Relaxed structures: I41/amd NbBO4(110) on Pm-3m SrTiO3(100)

3 cells of NbBO4(110) on 5 of SrTiO3(100), with [001] along [011]; the film is strained by +4.6% and +0.7% in the plane and −2.6% along its normal. The learned potential PET-MAD placed the film on the substrate, for up to three pairs of terminations. DFT then relaxed up to 6 Å on each side of the interface, with the rest of the substrate held and the rest of the film rigid, and the same atoms of each slab alone.

The interface (24 B, 24 Nb, 171 O, 25 Sr and 25 Ti atoms), relaxed in r2SCAN+rVV10:
269
Lattice="3.902 3.902 0 -11.7059 7.804 0 0 0 50.4" pbc="T T F"
O -1.954 1.948 7.175
O 1.948 1.948 7.175
O -5.856 5.85 7.175
O -1.954 5.85 7.175
O -5.856 9.752 7.175
Sr -3.898 3.904 7.384
Sr 0.004 3.904 7.384
Sr -11.702 7.806 7.384
Sr -7.8 7.806 7.384
Sr -3.898 7.806 7.384
O -0.001 1.949 9.121
Ti -1.95 1.952 9.076
Ti 1.952 1.952 9.076
O -1.952 3.9 9.12
O 1.95 3.9 9.12
O -7.805 5.851 9.121
Ti -5.852 5.854 9.076
O -3.903 5.851 9.121
Ti -1.95 5.854 9.076
O -0.001 5.851 9.121
O -9.756 7.802 9.12
O -5.854 7.802 9.12
O -1.952 7.802 9.12
O -7.805 9.753 9.121
Ti -5.852 9.756 9.076
Sr 0.002 0.001 11.129
O -1.952 1.949 11.087
O 1.95 1.949 11.087
Sr -3.9 3.903 11.129
Sr 0.002 3.903 11.129
O -5.854 5.851 11.087
O -1.952 5.851 11.087
Sr -7.802 7.805 11.129
Sr -3.9 7.805 11.129
O -5.854 9.753 11.087
Ti -1.951 1.951 13.022
O 0 1.951 13.022
Ti 1.951 1.951 13.022
O -5.853 3.902 13.022
O -1.951 3.902 13.022
O 1.951 3.902 13.022
O -7.804 5.853 13.022
Ti -5.853 5.853 13.022
O -3.902 5.853 13.022
Ti -1.951 5.853 13.022
O 0 5.853 13.022
O -9.755 7.804 13.022
O -5.853 7.804 13.022
O -7.804 9.755 13.022
Ti -5.853 9.755 13.022
Sr 0 0 14.973
O -1.951 1.951 14.973
O 1.951 1.951 14.973
Sr -3.902 3.902 14.973
Sr 0 3.902 14.973
O -5.853 5.853 14.973
O -1.951 5.853 14.973
Sr -7.804 7.804 14.973
Sr -3.902 7.804 14.973
O -5.853 9.755 14.973
Ti -1.951 1.951 16.924
O 0 1.951 16.924
Ti 1.951 1.951 16.924
O -5.853 3.902 16.924
O -1.951 3.902 16.924
O 1.951 3.902 16.924
O -7.804 5.853 16.924
Ti -5.853 5.853 16.924
O -3.902 5.853 16.924
Ti -1.951 5.853 16.924
O 0 5.853 16.924
O -9.755 7.804 16.924
O -5.853 7.804 16.924
O -7.804 9.755 16.924
Ti -5.853 9.755 16.924
Sr 0 0 18.875
O -1.951 1.951 18.875
O 1.951 1.951 18.875
Sr -3.902 3.902 18.875
Sr 0 3.902 18.875
O -5.853 5.853 18.875
O -1.951 5.853 18.875
Sr -7.804 7.804 18.875
Sr -3.902 7.804 18.875
O -5.853 9.755 18.875
O -7.807 5.869 20.739
Ti 1.943 1.954 20.794
O -1.943 3.9 20.805
O 1.957 3.913 20.811
Ti -5.852 5.856 20.802
O -0.002 5.854 20.813
O -9.762 7.832 20.817
O -5.835 7.785 20.82
O -1.957 7.784 20.826
O -7.787 9.749 20.792
Ti -5.841 9.755 20.832
Ti -1.979 1.964 20.86
O 0.032 1.956 20.874
O -3.924 5.838 20.881
Ti -1.938 5.852 20.861
Sr -7.811 7.812 22.626
Sr 3.836 3.894 22.67
Sr -3.836 7.811 22.704
O -5.775 9.772 22.73
O -1.961 1.99 22.779
Sr -3.855 3.916 22.812
Sr -0.04 3.901 22.752
O -6.078 5.779 22.775
O -1.936 5.777 22.806
O -9.551 9.848 22.816
O -9.796 7.752 24.282
O -5.887 7.873 24.255
O 0.026 5.818 24.408
O -0.099 1.975 24.474
O -3.867 5.933 24.485
Ti 1.653 1.742 24.632
Ti -5.635 6.054 24.615
O -5.76 3.993 24.744
Ti -2.061 1.685 24.842
O 1.965 3.783 24.817
Ti -1.823 6.082 24.841
Ti -5.74 9.742 24.751
O -1.993 4.007 25.41
O -7.995 5.715 25.509
O -7.188 9.869 25.82
O -6.019 6.664 26.443
O -9.364 9.038 26.403
O 0.029 0.578 26.748
O -2.531 2.013 26.674
O -1.179 5.889 26.68
O -3.685 7.317 26.781
Nb -1.857 3.97 27.363
Nb -7.096 5.187 27.395
B 0.095 5.911 27.378
B -4.963 7.088 27.38
B -10.409 8.63 27.374
Nb -8.262 10.509 27.367
O -5.094 8.485 28.031
O -3.663 3.311 28.092
O -0.039 4.616 28.096
O -10.287 7.279 28.093
O 1.514 2.019 28.219
O -5.189 5.917 28.258
O -7.808 6.603 28.648
O -1.045 2.608 28.694
O -2.636 5.315 28.705
O -7.575 9.13 28.68
O 2.588 4.006 28.789
O -2.364 7.827 28.798
B -1.19 1.368 29.497
Nb 0.768 3.32 29.528
Nb -4.435 4.604 29.545
B -2.482 6.553 29.51
B -7.682 7.865 29.473
Nb -5.739 9.824 29.473
O -6.434 7.976 30.233
O 0.051 1.493 30.301
O 1.439 5.187 30.262
O -3.713 6.43 30.315
O -1.21 6.642 30.259
O -8.915 7.736 30.255
O -4.377 9.042 30.845
O 2.113 2.54 30.897
O -3.08 3.848 30.879
O -0.588 4.078 30.879
O -5.773 5.378 30.906
O -7.084 10.585 30.859
B -1.833 3.963 31.647
B -7.035 5.263 31.647
Nb 0.117 5.914 31.648
Nb -5.086 7.215 31.648
Nb -10.288 8.515 31.648
B -8.336 10.466 31.647
O -1.961 2.716 32.43
O 3.495 3.913 32.426
O -1.708 5.213 32.426
O -6.91 6.514 32.426
O -3.261 7.918 32.43
O -8.464 9.219 32.43
O 0.64 2.067 33.005
O -4.563 3.367 33.005
O 0.894 4.565 33.012
O -4.309 5.865 33.012
O -9.511 7.166 33.012
O -5.864 8.57 33.005
Nb -1.182 1.363 33.788
B 0.768 3.313 33.789
B -4.435 4.614 33.789
Nb -2.483 6.566 33.788
Nb -7.685 7.866 33.788
B -5.736 9.817 33.789
O -0.476 3.178 34.572
O 2.014 3.445 34.569
O -5.679 4.479 34.572
O -3.188 4.746 34.569
O -8.391 6.046 34.569
O -6.98 9.681 34.572
O 0.175 0.575 35.145
O -2.538 2.145 35.148
O -1.126 5.777 35.145
O -6.328 7.078 35.145
O -3.838 7.348 35.148
O -9.041 8.648 35.148
Nb -1.834 3.963 35.929
Nb -7.037 5.264 35.929
B 0.118 5.914 35.928
B -5.084 7.214 35.928
B -10.287 8.515 35.928
Nb -8.337 10.466 35.929
O 1.544 1.962 36.708
O -3.659 3.262 36.708
O -0.01 4.667 36.711
O -5.213 5.967 36.711
O -10.415 7.268 36.711
O -4.96 8.465 36.708
O -1.057 2.614 37.293
O 2.591 4.018 37.287
O -2.612 5.318 37.287
O -7.814 6.619 37.287
O -2.358 7.816 37.293
O -7.56 9.117 37.293
B -1.183 1.362 38.071
Nb 0.769 3.314 38.07
Nb -4.434 4.615 38.07
B -2.484 6.565 38.071
B -7.687 7.866 38.071
Nb -5.734 9.817 38.07
O 0.063 1.486 38.847
O 1.473 5.138 38.848
O -3.729 6.439 38.848
O -1.237 6.689 38.847
O -8.932 7.739 38.848
O -6.44 7.989 38.847
O 2.131 2.536 39.416
O -3.071 3.836 39.416
O -0.591 4.089 39.42
O -5.794 5.39 39.42
O -4.372 9.039 39.416
O -7.094 10.593 39.42
B -1.832 3.961 40.176
B -7.035 5.262 40.176
Nb 0.116 5.916 40.215
Nb -5.087 7.217 40.215
Nb -10.289 8.518 40.215
B -8.335 10.465 40.176
O -1.924 2.701 40.965
O 3.457 3.924 40.965
O -1.745 5.224 40.965
O -6.948 6.525 40.965
O -3.225 7.904 40.965
O -8.427 9.204 40.965
O 0.801 2.027 41.625
O -4.402 3.328 41.625
O 0.732 4.606 41.633
O -4.471 5.906 41.633
O -9.673 7.207 41.633
O -5.703 8.53 41.625
Nb -1.183 1.361 42.246
Nb -2.484 6.563 42.246
Nb -7.686 7.864 42.246
B 0.766 3.314 42.489
B -4.437 4.614 42.489
B -5.738 9.817 42.489
O -0.45 2.86 43.225
O 1.984 3.763 43.225
O -5.653 4.161 43.225
O -3.219 5.063 43.225
O -8.421 6.364 43.225
O -6.954 9.364 43.225

The strained slab of I41/amd NbBO4(110) alone (24 B, 24 Nb and 96 O atoms), relaxed in r2SCAN+rVV10:
144
Lattice="3.902 3.902 0 -11.7059 7.804 0 0 0 30.72" pbc="T T F"
O -1.792 4.899 6.729
O 0.218 0.252 7.295
O -6.287 6.787 7.305
O -3.842 7.674 7.31
O -9.049 8.948 7.305
O -2.441 2.219 7.439
B -5.066 7.229 8.029
B -10.275 8.508 8.024
Nb -1.873 3.998 8.163
Nb -7.019 5.281 8.273
B 0.482 5.929 8.342
Nb -8.326 10.462 8.268
O 0.003 4.7 8.791
O 1.406 2.012 8.874
O -3.78 3.283 8.889
O -5.047 5.927 8.888
O -10.256 7.226 8.901
O -5.098 8.521 8.889
O 2.593 4.003 9.527
O -2.591 5.354 9.521
O -1.009 2.6 9.587
O -7.773 6.614 9.555
O -2.361 7.855 9.562
O -7.581 9.132 9.56
B -1.158 1.366 10.325
Nb 0.768 3.279 10.312
Nb -4.417 4.646 10.316
B -2.469 6.574 10.322
B -7.675 7.87 10.343
Nb -5.723 9.82 10.304
O 0.088 1.445 11.111
O 1.464 5.144 11.058
O -3.714 6.457 11.104
O -1.218 6.696 11.086
O -8.917 7.745 11.103
O -6.426 7.988 11.096
O 2.124 2.54 11.669
O -3.063 3.847 11.668
O -0.567 4.086 11.681
O -5.765 5.391 11.679
O -4.364 9.045 11.671
O -7.077 10.585 11.677
B -1.82 3.966 12.452
B -7.022 5.266 12.452
Nb 0.13 5.917 12.454
Nb -5.073 7.218 12.454
Nb -10.275 8.518 12.454
B -8.323 10.469 12.452
O -1.948 2.718 13.235
O 3.508 3.916 13.232
O -1.695 5.216 13.232
O -6.898 6.517 13.232
O -3.249 7.921 13.235
O -8.451 9.222 13.235
O 0.653 2.069 13.811
O -4.55 3.37 13.811
O 0.907 4.567 13.817
O -4.296 5.868 13.817
O -9.498 7.169 13.817
O -5.851 8.573 13.811
Nb -1.169 1.366 14.594
B 0.781 3.316 14.595
B -4.422 4.617 14.595
Nb -2.47 6.569 14.594
Nb -7.673 7.869 14.594
B -5.723 9.819 14.595
O -0.463 3.181 15.378
O 2.027 3.448 15.375
O -5.666 4.482 15.378
O -3.175 4.749 15.375
O -8.378 6.049 15.375
O -6.967 9.684 15.378
O 0.188 0.577 15.95
O -2.525 2.148 15.953
O -1.113 5.78 15.95
O -6.315 7.081 15.95
O -3.825 7.351 15.953
O -9.028 8.651 15.953
Nb -1.821 3.966 16.735
Nb -7.024 5.267 16.735
B 0.131 5.917 16.734
B -5.071 7.217 16.734
B -10.274 8.518 16.734
Nb -8.324 10.469 16.735
O 1.557 1.965 17.513
O -3.646 3.265 17.513
O 0.003 4.669 17.517
O -5.2 5.97 17.517
O -10.402 7.271 17.517
O -4.947 8.468 17.513
O -1.044 2.616 18.099
O 2.604 4.02 18.092
O -2.599 5.321 18.092
O -7.802 6.622 18.092
O -2.345 7.819 18.099
O -7.548 9.12 18.099
B -1.171 1.365 18.876
Nb 0.782 3.317 18.875
Nb -4.421 4.617 18.875
B -2.471 6.568 18.876
B -7.674 7.868 18.876
Nb -5.721 9.82 18.875
O 0.076 1.489 19.652
O 1.486 5.141 19.654
O -3.716 6.442 19.654
O -1.224 6.692 19.652
O -8.919 7.742 19.654
O -6.427 7.992 19.652
O 2.144 2.538 20.222
O -3.058 3.839 20.222
O -0.578 4.092 20.225
O -5.781 5.393 20.225
O -4.359 9.042 20.222
O -7.081 10.595 20.225
B -1.819 3.964 20.982
B -7.022 5.265 20.982
Nb 0.129 5.919 21.02
Nb -5.074 7.22 21.02
Nb -10.276 8.52 21.02
B -8.322 10.467 20.982
O -1.911 2.704 21.77
O 3.47 3.927 21.77
O -1.733 5.227 21.77
O -6.935 6.528 21.77
O -3.212 7.906 21.77
O -8.414 9.207 21.77
O 0.814 2.03 22.43
O -4.389 3.33 22.43
O 0.745 4.609 22.439
O -4.458 5.909 22.439
O -9.66 7.21 22.439
O -5.69 8.533 22.43
Nb -1.17 1.363 23.052
Nb -2.471 6.566 23.052
Nb -7.673 7.867 23.052
B 0.779 3.317 23.294
B -4.424 4.617 23.294
B -5.725 9.82 23.294
O -0.437 2.863 24.03
O 1.997 3.766 24.03
O -5.64 4.164 24.03
O -3.206 5.066 24.03
O -8.408 6.367 24.03
O -6.941 9.366 24.03

The interface (24 B, 24 Nb, 171 O, 25 Sr and 25 Ti atoms), relaxed in r2SCAN+rVV10:
269
Lattice="3.902 3.902 0 -11.7059 7.804 0 0 0 50.4" pbc="T T F"
O 0.046 1.98 6.888
O -5.815 3.937 6.882
O -1.913 3.937 6.882
O 1.989 3.937 6.882
O -7.758 5.881 6.888
O -3.856 5.881 6.888
O 0.046 5.881 6.888
O -9.717 7.839 6.882
O -5.815 7.839 6.882
O -7.758 9.783 6.888
Ti -2.012 1.905 6.976
Ti 1.89 1.905 6.976
Ti -5.914 5.806 6.976
Ti -2.012 5.806 6.976
Ti -5.914 9.708 6.976
Sr -3.937 3.886 8.716
Sr -0.035 3.886 8.716
Sr 3.867 3.886 8.716
Sr -7.839 7.787 8.716
Sr -3.937 7.788 8.716
O -1.932 1.957 8.816
O -5.834 5.859 8.816
O -1.932 5.859 8.816
O -9.736 9.761 8.816
O -5.834 9.761 8.816
Ti -1.994 1.948 10.784
Ti 1.908 1.948 10.784
O 0.022 1.952 10.767
O -5.825 3.902 10.767
O -1.923 3.902 10.767
O 1.979 3.903 10.767
Ti -5.896 5.85 10.784
Ti -1.994 5.85 10.784
O -7.782 5.854 10.767
O -3.88 5.854 10.767
O 0.022 5.854 10.767
O -9.727 7.804 10.767
O -5.825 7.805 10.767
O -7.782 9.756 10.767
Ti -5.896 9.752 10.784
Sr 0 0 12.706
O -1.951 1.951 12.706
O 1.951 1.951 12.706
Sr -3.902 3.902 12.706
Sr 0 3.902 12.706
O -5.853 5.853 12.706
O -1.951 5.853 12.706
Sr -7.804 7.804 12.706
Sr -3.902 7.804 12.706
O -5.853 9.755 12.706
Ti -1.951 1.951 14.657
O 0 1.951 14.657
Ti 1.951 1.951 14.657
O -5.853 3.902 14.657
O -1.951 3.902 14.657
O 1.951 3.902 14.657
O -7.804 5.853 14.657
Ti -5.853 5.853 14.657
O -3.902 5.853 14.657
Ti -1.951 5.853 14.657
O 0 5.853 14.657
O -9.755 7.804 14.657
O -5.853 7.804 14.657
O -7.804 9.755 14.657
Ti -5.853 9.755 14.657
Sr 0 0 16.608
O -1.951 1.951 16.608
O 1.951 1.951 16.608
Sr -3.902 3.902 16.608
Sr 0 3.902 16.608
O -5.853 5.853 16.608
O -1.951 5.853 16.608
Sr -7.804 7.804 16.608
Sr -3.902 7.804 16.608
O -5.853 9.755 16.608
Ti -1.951 1.951 18.559
O 0 1.951 18.559
Ti 1.951 1.951 18.559
O -5.853 3.902 18.559
O -1.951 3.902 18.559
O 1.951 3.902 18.559
O -7.804 5.853 18.559
Ti -5.853 5.853 18.559
O -3.902 5.853 18.559
Ti -1.951 5.853 18.559
O 0 5.853 18.559
O -9.755 7.804 18.559
O -5.853 7.804 18.559
O -7.804 9.755 18.559
Ti -5.853 9.755 18.559
O -5.865 9.786 20.449
O 1.88 2.023 20.517
Sr -0.001 3.894 20.481
Sr -3.949 3.966 20.497
O -1.872 5.743 20.538
O -5.821 5.806 20.452
Sr -7.812 7.793 20.458
Sr -3.879 7.796 20.467
Sr -7.746 11.637 20.506
O -1.988 1.977 20.575
O -5.836 7.787 22.261
Ti -1.969 1.916 22.381
O -5.779 3.895 22.421
O -7.792 5.83 22.379
O -3.859 5.845 22.442
Ti -5.835 5.879 22.444
O -9.779 7.769 22.418
O -7.819 9.706 22.39
Ti -5.862 9.709 22.45
O -0.055 1.958 22.599
Ti -9.749 9.701 22.594
O 1.998 3.934 22.744
O 0.032 5.687 22.684
Ti -1.916 5.886 22.665
O -2.05 3.753 22.908
Sr -7.8 7.703 24.223
Sr -3.917 7.888 24.23
O -5.856 6.005 24.285
O -5.848 9.575 24.291
O -9.663 9.557 24.41
Sr -7.681 11.473 24.442
Sr -0.005 3.677 24.471
Sr -4.056 4.202 24.469
O -2.025 6.12 24.465
O -0.841 1.536 25.908
O 0.967 4.322 26.605
O -9.128 7.139 26.649
O -6.526 4.764 26.652
O -4.072 5.673 26.657
O -7.688 10.156 26.671
O -1.423 3.839 26.795
Nb -1.798 1.95 27.369
B -5.272 5.277 27.437
B -6.476 10.553 27.441
B -0.157 4.117 27.473
Nb -3.279 7.182 27.721
Nb -8.46 8.632 27.698
O -5.274 6.608 28.232
O -6.472 9.244 28.241
O -0.046 2.765 28.306
O -5.247 4.052 28.276
O -0.012 5.357 28.288
O -10.392 7.91 28.263
O 2.7 4.594 28.87
O -2.503 5.916 28.931
O -7.717 7.246 28.917
O -4.023 8.598 28.924
O -9.229 9.919 28.926
O -2.712 3.409 28.978
Nb 0.585 1.458 29.663
B 2.586 3.398 29.706
B -2.594 4.615 29.732
B -7.818 5.97 29.712
Nb -0.584 6.62 29.672
Nb -5.865 7.923 29.706
O 1.343 3.263 30.465
O -3.857 4.578 30.497
O -1.343 4.791 30.483
O -6.58 6.104 30.46
O -5.157 9.752 30.462
O -7.875 11.306 30.463
O -4.523 7.162 31.046
O -2.021 7.411 31.044
O -9.712 8.448 31.043
O -7.213 8.701 31.042
O -0.713 2.183 31.055
O 0.695 5.853 31.075
B -1.961 2.075 31.829
Nb -0.011 4.027 31.83
Nb -5.214 5.327 31.83
B -3.262 7.278 31.829
B -8.464 8.579 31.829
Nb -6.515 10.53 31.83
O -1.836 3.326 32.608
O 1.813 4.73 32.612
O -3.39 6.031 32.612
O -8.592 7.331 32.612
O -3.137 8.528 32.608
O -8.339 9.829 32.608
O 0.766 2.677 33.194
O -4.437 3.978 33.194
O -0.789 5.382 33.188
O -5.992 6.682 33.188
O -11.194 7.983 33.188
O -5.738 9.18 33.194
B 0.639 1.426 33.972
Nb 2.591 3.377 33.97
Nb -2.611 4.678 33.97
Nb -7.814 5.979 33.97
B -0.661 6.628 33.972
B -5.864 7.929 33.972
O -0.605 1.291 34.754
O -3.317 2.858 34.751
O -1.905 6.493 34.754
O -7.108 7.794 34.754
O -4.617 8.061 34.751
O -9.82 9.361 34.751
O -1.254 3.89 35.327
O 1.236 4.16 35.33
O -6.457 5.19 35.327
O -3.967 5.46 35.33
O -9.169 6.761 35.33
O -7.757 10.393 35.327
Nb -1.962 2.075 36.112
B -0.01 4.026 36.11
B -5.213 5.327 36.11
Nb -3.263 7.278 36.112
Nb -8.466 8.579 36.112
B -6.513 10.53 36.11
O -0.138 2.779 36.893
O -5.341 4.08 36.893
O 0.115 5.277 36.89
O -5.088 6.577 36.89
O -10.29 7.878 36.89
O -6.641 9.282 36.893
O -2.74 3.431 37.469
O 2.717 4.628 37.475
O -2.486 5.929 37.475
O -7.689 7.229 37.475
O -4.041 8.633 37.469
O -9.243 9.934 37.469
Nb 0.641 1.426 38.252
B 2.59 3.377 38.253
B -2.612 4.677 38.253
B -7.815 5.978 38.253
Nb -0.66 6.629 38.252
Nb -5.863 7.93 38.252
O 1.345 3.251 39.03
O -3.858 4.551 39.03
O -1.366 4.801 39.029
O -6.568 6.102 39.029
O -5.158 9.754 39.03
O -7.869 11.305 39.029
O -0.719 2.202 39.602
O 0.702 5.851 39.599
O -4.5 7.151 39.599
O -2.02 7.404 39.602
O -9.703 8.452 39.599
O -7.223 8.705 39.602
B -1.96 2.074 40.358
Nb -0.012 4.029 40.397
Nb -5.215 5.329 40.397
B -3.261 7.276 40.358
B -8.463 8.577 40.358
Nb -6.516 10.532 40.397
O -1.874 3.337 41.147
O 1.85 4.715 41.147
O -3.353 6.016 41.147
O -8.556 7.317 41.147
O -3.174 8.54 41.147
O -8.377 9.84 41.147
O 0.604 2.718 41.816
O -4.599 4.019 41.816
O -0.628 5.342 41.807
O -5.831 6.643 41.807
O -11.034 7.943 41.807
O -5.899 9.222 41.816
Nb 2.591 3.375 42.428
Nb -2.612 4.676 42.428
Nb -7.815 5.976 42.428
B 0.637 1.426 42.671
B -0.663 6.629 42.671
B -5.866 7.929 42.671
O -0.579 0.973 43.407
O 1.856 1.875 43.407
O -3.347 3.176 43.407
O -1.879 6.175 43.407
O -7.082 7.476 43.407
O -4.647 8.379 43.407
